Relaxed structures: Pm-3m CuAu3(111) on R-3m Sb2Te3(0001)

4 cells of CuAu3(111) on 7 of Sb2Te3(0001), with [01-1] along [41-50]; the film is strained by +0.2% and +0.2% in the plane and +0.1% along its normal. The learned potential PET-MAD placed the film on the substrate, for up to three pairs of terminations. DFT then relaxed up to 6 Å on each side of the interface, with the rest of the substrate held and the rest of the film rigid, and the same atoms of each slab alone.

The interface (60 Au, 20 Cu, 42 Sb and 63 Te atoms), relaxed in r2SCAN+rVV10:
185
Lattice="-2.141 11.1251 0 -8.5641 -7.4168 0 0 0 53.76" pbc="T T F"
Te -6.418 -3.708 6.906
Te -8.559 0 6.906
Te -4.277 0 6.906
Te -10.7 3.709 6.906
Te -6.418 3.709 6.906
Te -2.136 3.709 6.906
Te -4.277 7.417 6.906
Sb -8.56 -2.469 8.597
Sb -4.278 -2.469 8.597
Sb -6.419 1.239 8.597
Sb -2.137 1.239 8.597
Sb -8.56 4.948 8.597
Sb -4.278 4.948 8.597
Sb -2.137 8.656 8.597
Te -8.562 -4.942 10.569
Te -6.421 -1.234 10.569
Te -2.139 -1.234 10.569
Te -8.562 2.474 10.569
Te -4.28 2.474 10.569
Te -6.421 6.183 10.569
Te -2.139 6.183 10.569
Sb -6.423 -3.708 12.537
Sb -8.564 0 12.537
Sb -4.282 0 12.537
Sb 0 0 12.537
Sb -6.423 3.708 12.537
Sb -2.141 3.708 12.537
Sb -4.282 7.417 12.537
Te -8.564 -2.472 14.238
Te -4.282 -2.472 14.238
Te -6.423 1.236 14.238
Te -2.141 1.236 14.238
Te -8.564 4.944 14.238
Te -4.282 4.944 14.238
Te -2.141 8.653 14.238
Te -8.564 -4.945 17.267
Te -6.423 -1.236 17.267
Te -2.141 -1.236 17.267
Te -8.564 2.472 17.267
Te -4.282 2.472 17.267
Te -6.423 6.181 17.267
Te -2.141 6.181 17.267
Sb -6.423 -3.708 18.968
Sb -8.564 0 18.968
Sb -4.282 0 18.968
Sb 0 0 18.968
Sb -6.423 3.708 18.968
Sb -2.141 3.708 18.968
Sb -4.282 7.417 18.968
Te -8.564 -2.472 20.942
Te -4.282 -2.472 20.942
Te -6.423 1.236 20.942
Te -2.141 1.236 20.942
Te -8.564 4.944 20.942
Te -4.282 4.944 20.942
Te -2.141 8.653 20.942
Sb -8.564 -4.945 22.916
Sb -6.423 -1.236 22.916
Sb -2.141 -1.236 22.916
Sb -8.564 2.472 22.916
Sb -4.282 2.472 22.916
Sb -6.423 6.181 22.916
Sb -2.141 6.181 22.916
Te -6.423 -3.708 24.617
Te -8.564 0 24.617
Te -4.282 0 24.617
Te 0 0 24.617
Te -6.423 3.708 24.617
Te -2.141 3.708 24.617
Te -4.282 7.417 24.617
Te -8.564 -2.472 27.646
Te -4.282 -2.472 27.646
Te -6.423 1.236 27.646
Te -2.141 1.236 27.646
Te -8.564 4.944 27.646
Te -4.282 4.944 27.646
Te -2.141 8.653 27.646
Sb -8.564 -4.945 29.347
Sb -6.423 -1.236 29.347
Sb -2.141 -1.236 29.347
Sb -8.564 2.472 29.347
Sb -4.282 2.472 29.347
Sb -6.423 6.181 29.347
Sb -2.141 6.181 29.347
Te -6.44 -3.735 31.336
Te -8.565 -0.016 31.288
Te -10.675 3.713 31.339
Te -6.443 3.737 31.341
Te -2.156 3.728 31.293
Te -4.263 7.422 31.296
Te -4.29 0 31.357
Sb -4.301 -2.529 33.249
Sb -8.578 -2.488 33.288
Sb -6.459 1.271 33.264
Sb -2.081 1.255 33.258
Sb -4.316 4.949 33.298
Sb -2.121 8.635 33.29
Sb -8.576 4.929 33.427
Te -6.405 -1.235 34.932
Te -2.145 -1.232 34.914
Te -4.284 2.442 34.95
Te -2.151 6.167 35.104
Te -8.586 -4.917 35.177
Te -8.589 2.427 35.195
Te -6.396 6.176 35.178
Au -8.173 -6.556 37.58
Au -6.084 -4.592 37.581
Au -3.933 -2.781 37.617
Au -6.558 -1.864 37.605
Au -9.247 -0.878 37.589
Au -1.748 -0.927 37.602
Au -7.074 0.963 37.603
Au -2.264 1.812 37.613
Au -4.969 2.792 37.601
Au -7.574 3.75 37.584
Au -2.766 4.627 37.584
Au -3.38 7.39 37.585
Cu -8.723 -3.715 37.674
Cu -9.768 1.85 37.682
Cu -5.478 5.565 37.673
Cu -4.428 0.01 37.791
Au -7.645 -4.96 39.915
Cu -5.514 -3.084 39.905
Au -8.189 -2.17 39.895
Au -3.348 -1.246 39.931
Au -6.048 -0.309 39.932
Au -8.711 0.608 39.918
Cu -1.218 0.6 39.895
Au -3.889 1.561 39.941
Cu -6.558 2.482 39.897
Au -9.236 3.405 39.918
Au -1.76 3.402 39.917
Au -4.423 4.34 39.892
Au -7.114 5.254 39.909
Cu -2.288 6.184 39.923
Au -4.958 7.111 39.922
Au -2.816 8.951 39.899
Au -7.111 -3.414 42.198
Au -4.97 -1.559 42.198
Cu -7.646 -0.632 42.198
Au -2.829 0.295 42.198
Au -5.505 1.222 42.198
Au -8.181 2.149 42.198
Au -0.688 2.149 42.198
Cu -3.364 3.076 42.198
Au -6.04 4.003 42.198
Cu -8.717 4.93 42.198
Au -1.223 4.93 42.198
Au -3.899 5.857 42.198
Au -6.576 6.784 42.198
Au -1.758 7.711 42.198
Cu -4.435 8.639 42.198
Au -2.293 10.493 42.198
Au -8.172 -6.501 44.493
Au -6.043 -4.657 44.492
Cu -8.721 -3.725 44.518
Au -3.89 -2.793 44.493
Au -6.581 -1.862 44.492
Au -9.243 -0.938 44.493
Au -1.761 -0.949 44.492
Cu -4.439 -0.016 44.518
Au -7.113 0.906 44.492
Cu -9.792 1.838 44.518
Au -2.299 1.847 44.492
Au -4.961 2.77 44.493
Au -7.652 3.701 44.492
Au -2.831 4.614 44.492
Cu -5.51 5.546 44.518
Au -3.37 7.409 44.492
Cu -5.506 -3.101 46.688
Cu -1.224 0.608 46.688
Cu -6.577 2.462 46.688
Cu -2.295 6.17 46.688
Au -7.657 -4.941 46.864
Au -8.186 -2.195 46.863
Au -3.375 -1.233 46.864
Au -6.016 -0.319 46.864
Au -8.727 0.621 46.864
Au -3.904 1.514 46.863
Au -9.257 3.368 46.863
Au -1.734 3.39 46.864
Au -4.445 4.33 46.864
Au -7.087 5.244 46.864
Au -4.975 7.076 46.863
Au -2.805 8.952 46.864

The strained slab of Pm-3m CuAu3(111) alone (60 Au and 20 Cu atoms), relaxed in r2SCAN+rVV10:
80
Lattice="-2.141 11.1251 0 -8.5641 -7.4168 0 0 0 22.4" pbc="T T F"
Au -8.212 -6.503 6.58
Au -6.039 -4.622 6.577
Au -3.93 -2.795 6.58
Au -6.566 -1.882 6.579
Au -9.283 -0.941 6.58
Au -1.757 -0.914 6.577
Au -7.11 0.941 6.577
Au -2.284 1.827 6.579
Au -5 2.768 6.58
Au -7.636 3.681 6.579
Au -2.828 4.649 6.577
Au -3.354 7.389 6.579
Cu -8.723 -3.717 6.741
Cu -4.441 -0.008 6.741
Cu -9.793 1.846 6.741
Cu -5.511 5.554 6.741
Au -7.644 -4.947 8.912
Cu -5.507 -3.083 8.892
Au -8.181 -2.151 8.919
Au -3.362 -1.239 8.912
Au -6.05 -0.307 8.912
Au -8.715 0.616 8.912
Cu -1.225 0.625 8.892
Au -3.899 1.557 8.919
Cu -6.578 2.48 8.892
Au -9.252 3.411 8.919
Au -1.768 3.401 8.912
Au -4.433 4.324 8.912
Au -7.121 5.255 8.912
Cu -2.296 6.188 8.892
Au -4.97 7.12 8.919
Au -2.839 8.964 8.912
Au -7.116 -3.401 11.2
Au -4.975 -1.547 11.2
Cu -7.651 -0.62 11.2
Au -2.834 0.307 11.2
Au -5.51 1.235 11.2
Au -8.186 2.162 11.2
Au -0.693 2.162 11.2
Cu -3.369 3.089 11.2
Au -6.045 4.016 11.2
Cu -8.722 4.943 11.2
Au -1.228 4.943 11.2
Au -3.904 5.87 11.2
Au -6.581 6.797 11.2
Au -1.763 7.724 11.2
Cu -4.44 8.651 11.2
Au -2.299 10.506 11.2
Au -8.177 -6.488 13.495
Au -6.048 -4.644 13.493
Cu -8.726 -3.712 13.519
Au -3.895 -2.78 13.495
Au -6.586 -1.849 13.493
Au -9.248 -0.926 13.495
Au -1.766 -0.936 13.493
Cu -4.444 -0.004 13.519
Au -7.118 0.918 13.493
Cu -9.797 1.851 13.519
Au -2.304 1.859 13.493
Au -4.966 2.783 13.495
Au -7.657 3.714 13.493
Au -2.836 4.627 13.493
Cu -5.515 5.559 13.519
Au -3.375 7.422 13.493
Cu -5.511 -3.088 15.689
Cu -1.229 0.621 15.689
Cu -6.582 2.475 15.689
Cu -2.3 6.183 15.689
Au -7.662 -4.928 15.865
Au -8.191 -2.182 15.864
Au -3.38 -1.22 15.865
Au -6.021 -0.306 15.865
Au -8.732 0.634 15.865
Au -3.909 1.527 15.864
Au -9.262 3.381 15.864
Au -1.739 3.402 15.865
Au -4.45 4.343 15.865
Au -7.092 5.257 15.865
Au -4.98 7.089 15.864
Au -2.81 8.965 15.865
